Relaxed point defects in MoS2 (R3m)

Each is one defect in a periodic cell, named by the atoms that it adds and removes. Nearby atoms may have rearranged, and its site needn't be the most stable one. Unless it was free, the lattice is the bulk crystal's, which may come from another functional.

One interstitial H atom (HMo16S32, charge -1), loosely relaxed in r2SCAN+rVV10:
49
Lattice="6.3505 -3.6664 -6.1949 0 7.3329 -6.1949 6.3505 3.6664 6.1949" pbc="T T T"
H 8.395 4.823 -9.787
S 6.357 -1.831 -7.734
S 4.768 0.917 -7.743
S 7.935 0.908 -7.733
S 3.175 3.672 -7.747
S 6.353 3.667 -7.731
S 9.522 3.658 -7.731
S 4.752 6.421 -7.729
S 7.932 6.409 -7.736
S 11.107 6.411 -7.742
Mo 6.351 1.827 -6.181
Mo 4.757 4.582 -6.182
Mo 7.942 4.581 -6.178
Mo 11.115 4.579 -6.186
Mo 3.147 7.341 -6.155
Mo 9.52 7.326 -6.186
Mo 12.693 7.323 -6.187
Mo 7.939 -0.937 -6.149
S 6.323 -1.845 -4.63
S 4.75 0.91 -4.637
S 7.939 0.921 -4.624
S 3.166 3.662 -4.634
S 6.348 3.665 -4.627
S 9.532 3.653 -4.629
S 1.564 6.402 -4.623
S 4.767 6.416 -4.634
S 7.932 6.424 -4.627
S 11.105 6.409 -4.631
S 6.373 1.815 -1.589
S 9.529 1.821 -1.56
S 4.759 4.607 -1.586
S 7.939 4.585 -1.567
S 6.345 7.339 -1.561
S 1.586 -0.911 -1.547
S 3.15 1.823 -1.54
Mo 4.787 2.753 -0.107
Mo 6.355 0.007 0.003
Mo 7.938 2.742 -0.019
Mo 11.097 2.742 -0.003
Mo 3.18 5.487 0.006
Mo 6.347 5.499 -0.016
Mo 9.522 5.499 -0.004
Mo 7.929 8.242 -0.001
S 6.319 1.848 1.535
S 4.763 4.533 1.528
S 7.93 4.575 1.536
S 9.504 1.829 1.56
S 6.349 7.319 1.558
S 3.019 1.74 1.746

One interstitial H atom (HMo16S32, atomic moments summing to 0.8 μB), loosely relaxed in r2SCAN+rVV10:
49
Lattice="6.3505 -3.6664 -6.1949 0 7.3329 -6.1949 6.3505 3.6664 6.1949" pbc="T T T"
H 8.602 4.948 -9.732
S 7.927 0.907 -7.735
S 6.342 3.661 -7.736
S 9.513 3.654 -7.729
S 4.747 6.411 -7.735
S 7.922 6.41 -7.731
S 11.098 6.407 -7.747
Mo 7.915 -0.928 -6.171
Mo 6.34 1.824 -6.184
Mo 9.516 1.819 -6.184
Mo 4.752 4.575 -6.184
Mo 7.929 4.575 -6.179
Mo 11.107 4.576 -6.188
Mo 3.154 7.315 -6.173
Mo 6.336 7.328 -6.185
Mo 9.517 7.326 -6.188
Mo 12.687 7.321 -6.197
S 6.32 -1.846 -4.638
S 4.746 0.907 -4.636
S 7.927 0.916 -4.627
S 3.162 3.654 -4.635
S 6.339 3.659 -4.628
S 9.522 3.655 -4.63
S 1.562 6.392 -4.637
S 4.757 6.405 -4.629
S 7.927 6.415 -4.63
S 11.103 6.408 -4.635
S 6.358 1.819 -1.576
S 9.522 1.822 -1.558
S 4.754 4.597 -1.575
S 7.932 4.58 -1.561
S 11.109 4.578 -1.552
S 6.339 7.335 -1.559
S 9.52 7.33 -1.553
S 7.93 10.077 -1.553
S 3.16 1.826 -1.526
S 12.694 1.83 -1.55
Mo 4.791 2.762 -0.058
Mo 7.935 2.74 -0.011
Mo 11.098 2.742 -0.002
Mo 6.343 5.497 -0.01
Mo 9.518 5.492 -0.002
Mo 7.927 8.237 -0.001
S 6.338 1.836 1.545
S 4.763 4.565 1.543
S 7.928 4.574 1.544
S 9.509 1.828 1.556
S 6.343 7.321 1.556
S 3.077 1.775 1.656

One interstitial H atom (HMo32S64, charge +1), loosely relaxed in r2SCAN+rVV10:
97
Lattice="-12.7009 0 0 -6.3505 -10.9993 0 -6.3505 -3.6664 12.3898" pbc="T T T"
S -6.352 -9.16 1.546
S -11.111 -0.919 1.547
S -1.594 -0.919 1.546
S -15.874 -9.164 1.552
S -12.701 -9.166 1.551
S -9.529 -9.165 1.551
S -14.289 -6.417 1.551
S -11.114 -6.417 1.551
S -7.94 -6.415 1.551
S -4.762 -6.415 1.551
S -12.702 -3.67 1.551
S -9.525 -3.668 1.551
S -6.351 -3.666 1.552
S -3.177 -3.668 1.551
S -7.937 -0.916 1.551
S -4.765 -0.916 1.55
H -19.003 -11.025 3.381
S -15.856 -11.002 4.633
S -12.701 -10.999 4.638
S -9.546 -11.001 4.63
S -17.453 -8.235 4.633
S -14.284 -8.248 4.639
S -11.118 -8.248 4.638
S -7.947 -8.232 4.63
S -15.874 -5.501 4.638
S -12.7 -5.505 4.639
S -9.526 -5.5 4.638
S -6.349 -5.5 4.64
S -14.296 -2.767 4.632
S -11.101 -2.768 4.633
S -7.937 -2.751 4.641
S -4.762 -2.751 4.639
S -19.042 -11.004 4.735
Mo -17.421 -10.061 6.191
Mo -14.285 -10.085 6.192
Mo -11.116 -10.085 6.19
Mo -7.977 -10.061 6.182
Mo -15.876 -7.33 6.192
Mo -12.701 -7.333 6.193
Mo -9.526 -7.331 6.19
Mo -6.35 -7.337 6.192
Mo -17.462 -4.584 6.193
Mo -14.292 -4.585 6.192
Mo -11.111 -4.586 6.192
Mo -7.939 -4.585 6.193
Mo -12.699 -1.881 6.19
Mo -15.873 -1.832 6.192
Mo -9.528 -1.833 6.195
Mo -6.35 -1.832 6.193
S -19.052 -10.999 7.709
S -12.699 -10.998 7.75
S -9.531 -10.997 7.749
S -11.114 -8.25 7.748
S -14.287 -8.25 7.749
S -7.943 -8.246 7.749
S -12.701 -5.502 7.749
S -9.526 -5.503 7.749
S -6.35 -5.502 7.747
S -7.937 -2.751 7.748
S -4.761 -2.75 7.747
S -15.866 -10.999 7.755
S -17.458 -8.243 7.753
S -15.875 -5.502 7.75
S -14.291 -2.759 7.753
S -11.109 -2.76 7.754
S -22.226 -12.832 10.832
S -19.052 -12.832 10.833
S -15.878 -12.832 10.832
S -12.701 -12.83 10.834
S -20.638 -10.083 10.833
S -17.465 -10.083 10.832
S -14.289 -10.082 10.833
S -11.113 -10.082 10.833
S -19.052 -7.334 10.832
S -15.876 -7.333 10.833
S -12.701 -7.333 10.833
S -9.526 -7.333 10.833
S -17.462 -4.584 10.835
S -14.289 -4.583 10.833
S -11.114 -4.583 10.833
S -7.94 -4.584 10.833
Mo -22.225 -14.662 12.387
Mo -15.881 -14.662 12.386
Mo -20.639 -11.915 12.387
Mo -17.466 -11.915 12.387
Mo -14.294 -11.914 12.386
Mo -11.11 -11.915 12.386
Mo -19.052 -9.167 12.387
Mo -15.878 -9.166 12.386
Mo -12.702 -9.166 12.387
Mo -9.526 -9.166 12.386
Mo -17.466 -6.42 12.387
Mo -14.29 -6.416 12.387
Mo -11.114 -6.416 12.386
Mo -7.938 -6.42 12.386
Mo -12.702 -3.665 12.386
Mo -6.353 -3.666 12.381

Nb in place of one Mo atom (Mo31NbS64, charge -1), relaxed in r2SCAN+rVV10:
96
Lattice="-12.7009 0 0 -6.3505 -10.9993 0 -6.3505 -3.6664 12.3898" pbc="T T T"
Nb -6.351 -10.997 -0.001
Mo -14.289 -8.248 0
Mo -11.114 -8.248 0
Mo -7.943 -8.231 -0.001
Mo -4.759 -8.231 -0.001
Mo -12.701 -5.499 0
Mo -9.52 -5.495 -0.001
Mo -6.351 -5.492 -0.001
Mo -3.182 -5.495 -0.001
Mo -11.102 -2.76 -0.001
Mo -7.934 -2.752 -0.001
Mo -4.769 -2.752 -0.001
Mo -1.601 -2.76 0
Mo -9.51 -0.004 0
Mo -6.351 -0.006 0
Mo -3.193 -0.004 -0.001
S -15.878 -9.166 1.549
S -9.524 -9.167 1.549
S -12.701 -3.664 1.549
S -12.701 -9.167 1.552
S -6.351 -9.119 1.576
S -14.29 -6.415 1.552
S -11.112 -6.415 1.552
S -7.939 -6.407 1.556
S -4.762 -6.407 1.555
S -9.519 -3.67 1.556
S -6.351 -3.666 1.556
S -3.182 -3.67 1.555
S -11.074 -0.938 1.577
S -7.931 -0.919 1.555
S -4.77 -0.919 1.555
S -1.627 -0.938 1.576
S -19.051 -10.999 4.638
S -15.875 -10.998 4.639
S -12.7 -10.998 4.638
S -9.525 -10.998 4.639
S -17.463 -8.248 4.639
S -14.288 -8.249 4.637
S -11.113 -8.249 4.637
S -7.938 -8.249 4.639
S -15.876 -5.499 4.638
S -12.7 -5.499 4.637
S -9.525 -5.499 4.638
S -6.35 -5.499 4.639
S -14.288 -2.749 4.639
S -11.113 -2.749 4.639
S -7.938 -2.749 4.639
S -4.762 -2.749 4.639
Mo -17.464 -10.082 6.193
Mo -14.289 -10.081 6.192
Mo -11.114 -10.081 6.192
Mo -7.939 -10.082 6.193
Mo -15.876 -7.332 6.192
Mo -12.701 -7.332 6.191
Mo -9.526 -7.332 6.192
Mo -6.351 -7.331 6.193
Mo -14.289 -4.582 6.192
Mo -11.114 -4.582 6.192
Mo -7.939 -4.582 6.193
Mo -4.763 -4.582 6.193
Mo -12.701 -1.832 6.193
Mo -9.526 -1.832 6.193
Mo -6.351 -1.832 6.193
Mo -3.176 -1.832 6.193
S -19.051 -10.999 7.749
S -15.876 -10.998 7.749
S -12.701 -10.997 7.747
S -9.526 -10.999 7.749
S -17.464 -8.248 7.749
S -14.288 -8.248 7.747
S -11.114 -8.248 7.747
S -7.938 -8.248 7.749
S -15.875 -5.499 7.747
S -12.701 -5.499 7.747
S -9.527 -5.499 7.747
S -6.351 -5.498 7.749
S -14.289 -2.749 7.748
S -11.113 -2.749 7.749
S -7.938 -2.749 7.75
S -4.763 -2.749 7.749
S -22.227 -12.832 10.841
S -19.051 -12.833 10.839
S -15.875 -12.833 10.841
S -12.7 -12.787 10.813
S -20.64 -10.081 10.839
S -17.463 -10.082 10.839
S -14.289 -10.073 10.833
S -11.112 -10.074 10.834
S -19.051 -7.331 10.841
S -15.869 -7.336 10.833
S -12.701 -7.332 10.833
S -9.532 -7.337 10.835
S -17.425 -4.605 10.813
S -14.281 -4.585 10.834
S -11.12 -4.585 10.834
S -7.976 -4.604 10.814

Nb in place of one Mo atom (Mo31NbS64, atomic moments summing to 0.9 μB), relaxed in r2SCAN+rVV10:
96
Lattice="-12.7009 0 0 -6.3505 -10.9993 0 -6.3505 -3.6664 12.3898" pbc="T T T"
Nb -6.351 -10.996 0.002
Mo -14.293 -8.25 0.002
Mo -11.111 -8.25 0.002
Mo -7.941 -8.229 0.002
Mo -4.762 -8.229 0.002
Mo -12.702 -5.496 0.001
Mo -9.523 -5.496 0.001
Mo -6.352 -5.49 0.001
Mo -3.18 -5.495 0.001
Mo -11.1 -2.758 0.001
Mo -7.934 -2.753 0
Mo -4.77 -2.753 0.001
Mo -1.602 -2.758 0.001
Mo -9.512 -0.006 0.001
Mo -6.351 -0.005 0.001
Mo -3.191 -0.005 0.002
S -15.879 -9.167 1.549
S -9.523 -9.166 1.549
S -12.7 -3.664 1.548
S -12.701 -9.166 1.55
S -6.351 -9.118 1.575
S -14.288 -6.416 1.551
S -11.113 -6.416 1.551
S -7.939 -6.405 1.555
S -4.761 -6.405 1.554
S -9.518 -3.672 1.554
S -6.351 -3.665 1.556
S -3.181 -3.671 1.553
S -11.073 -0.94 1.575
S -7.93 -0.92 1.553
S -4.771 -0.919 1.553
S -1.626 -0.939 1.575
S -19.051 -10.998 4.642
S -15.876 -10.998 4.642
S -12.701 -10.997 4.641
S -9.526 -10.997 4.642
S -17.464 -8.247 4.642
S -14.289 -8.248 4.641
S -11.113 -8.248 4.641
S -7.938 -8.247 4.642
S -15.876 -5.498 4.641
S -12.701 -5.497 4.641
S -9.526 -5.498 4.642
S -6.351 -5.498 4.642
S -14.289 -2.748 4.643
S -11.113 -2.749 4.643
S -7.938 -2.748 4.642
S -4.763 -2.748 4.642
Mo -19.052 -12.831 6.196
Mo -15.877 -12.831 6.196
Mo -12.702 -12.831 6.195
Mo -9.527 -12.831 6.196
Mo -17.464 -10.081 6.195
Mo -14.289 -10.081 6.194
Mo -11.114 -10.081 6.195
Mo -7.939 -10.081 6.195
Mo -15.877 -7.331 6.195
Mo -12.701 -7.332 6.194
Mo -9.526 -7.331 6.195
Mo -6.351 -7.331 6.195
Mo -14.289 -4.582 6.195
Mo -11.114 -4.582 6.195
Mo -7.939 -4.582 6.196
Mo -4.763 -4.582 6.195
S -12.7 -10.998 7.749
S -14.288 -8.249 7.749
S -11.113 -8.249 7.75
S -15.875 -5.5 7.749
S -12.701 -5.5 7.75
S -19.051 -10.999 7.75
S -15.875 -10.998 7.75
S -9.526 -10.999 7.75
S -17.463 -8.249 7.751
S -7.938 -8.249 7.751
S -9.526 -5.5 7.75
S -6.35 -5.499 7.751
S -14.288 -2.75 7.751
S -11.113 -2.75 7.751
S -7.937 -2.749 7.751
S -4.763 -2.749 7.75
S -22.229 -12.831 10.845
S -19.052 -12.831 10.844
S -15.874 -12.832 10.845
S -12.701 -12.784 10.821
S -20.639 -10.082 10.844
S -17.464 -10.082 10.843
S -14.289 -10.071 10.839
S -11.112 -10.071 10.84
S -19.051 -7.331 10.845
S -15.869 -7.337 10.838
S -12.701 -7.331 10.837
S -9.532 -7.337 10.84
S -17.425 -4.604 10.819
S -14.281 -4.585 10.84
S -11.121 -4.585 10.84
S -7.976 -4.603 10.82

One S vacancy (Mo25S49), relaxed in r2SCAN+rVV10:
74
Lattice="-7.938 -4.583 6.1939 0 9.166 6.1939 -15.876 9.166 6.1939" pbc="T T T"
S -3.179 1.836 1.566
S -6.336 -0.002 4.645
S -7.938 2.746 4.641
S -4.751 2.743 4.643
S -9.529 5.501 4.641
S -6.347 5.501 4.641
S -3.166 5.488 4.645
Mo -9.531 -1.831 6.201
Mo -7.938 0.914 6.195
Mo -9.529 3.664 6.193
Mo -6.347 3.664 6.193
Mo -14.289 6.41 6.201
Mo -11.116 6.418 6.195
Mo -7.938 6.42 6.193
Mo -4.76 6.418 6.195
Mo -12.696 9.17 6.201
Mo -3.18 9.17 6.201
S -11.115 2.749 7.749
S -7.938 2.749 7.747
S -9.526 5.5 7.747
S -6.35 5.5 7.747
S -7.938 8.251 7.749
S -12.714 0.019 7.787
S -9.53 0.003 7.751
S -14.278 2.729 7.787
S -15.876 5.495 7.759
S -12.701 5.494 7.751
S -17.461 8.251 7.752
S -14.291 8.251 7.752
S -11.109 8.252 7.751
S -4.767 8.252 7.751
S -15.876 10.996 7.752
S -12.697 11.002 7.759
S -9.502 11.001 7.787
S -6.374 11.001 7.787
S -19.046 3.68 10.839
S -15.876 3.68 10.837
S -12.706 3.68 10.839
S -9.53 3.664 10.84
S -7.938 6.421 10.84
S -9.54 9.164 10.839
S -11.125 11.909 10.837
S -12.71 14.654 10.839
S -20.613 6.431 10.855
S -11.139 6.431 10.855
S -17.423 6.491 10.869
S -14.329 6.491 10.869
S -18.966 9.164 10.869
S -12.786 9.164 10.869
S -17.42 11.843 10.869
S -14.332 11.843 10.869
S -15.876 14.636 10.855
Mo -17.455 4.599 12.394
Mo -14.297 4.599 12.394
Mo -7.938 4.583 12.387
Mo -22.221 7.335 12.395
Mo -19.021 7.35 12.422
Mo -12.731 7.35 12.422
Mo -20.621 10.082 12.394
Mo -11.131 10.082 12.394
Mo -19.042 12.817 12.394
Mo -15.876 12.797 12.422
Mo -12.71 12.817 12.394
Mo -17.463 15.576 12.395
Mo -15.876 7.387 12.459
Mo -17.417 10.055 12.459
Mo -14.335 10.055 12.459
S -22.222 9.169 13.945
S -20.637 11.915 13.943
S -19.051 14.66 13.945
S -19.038 9.185 13.981
S -15.876 9.166 14.019
S -17.474 11.895 13.981
S -22.222 12.83 17.034
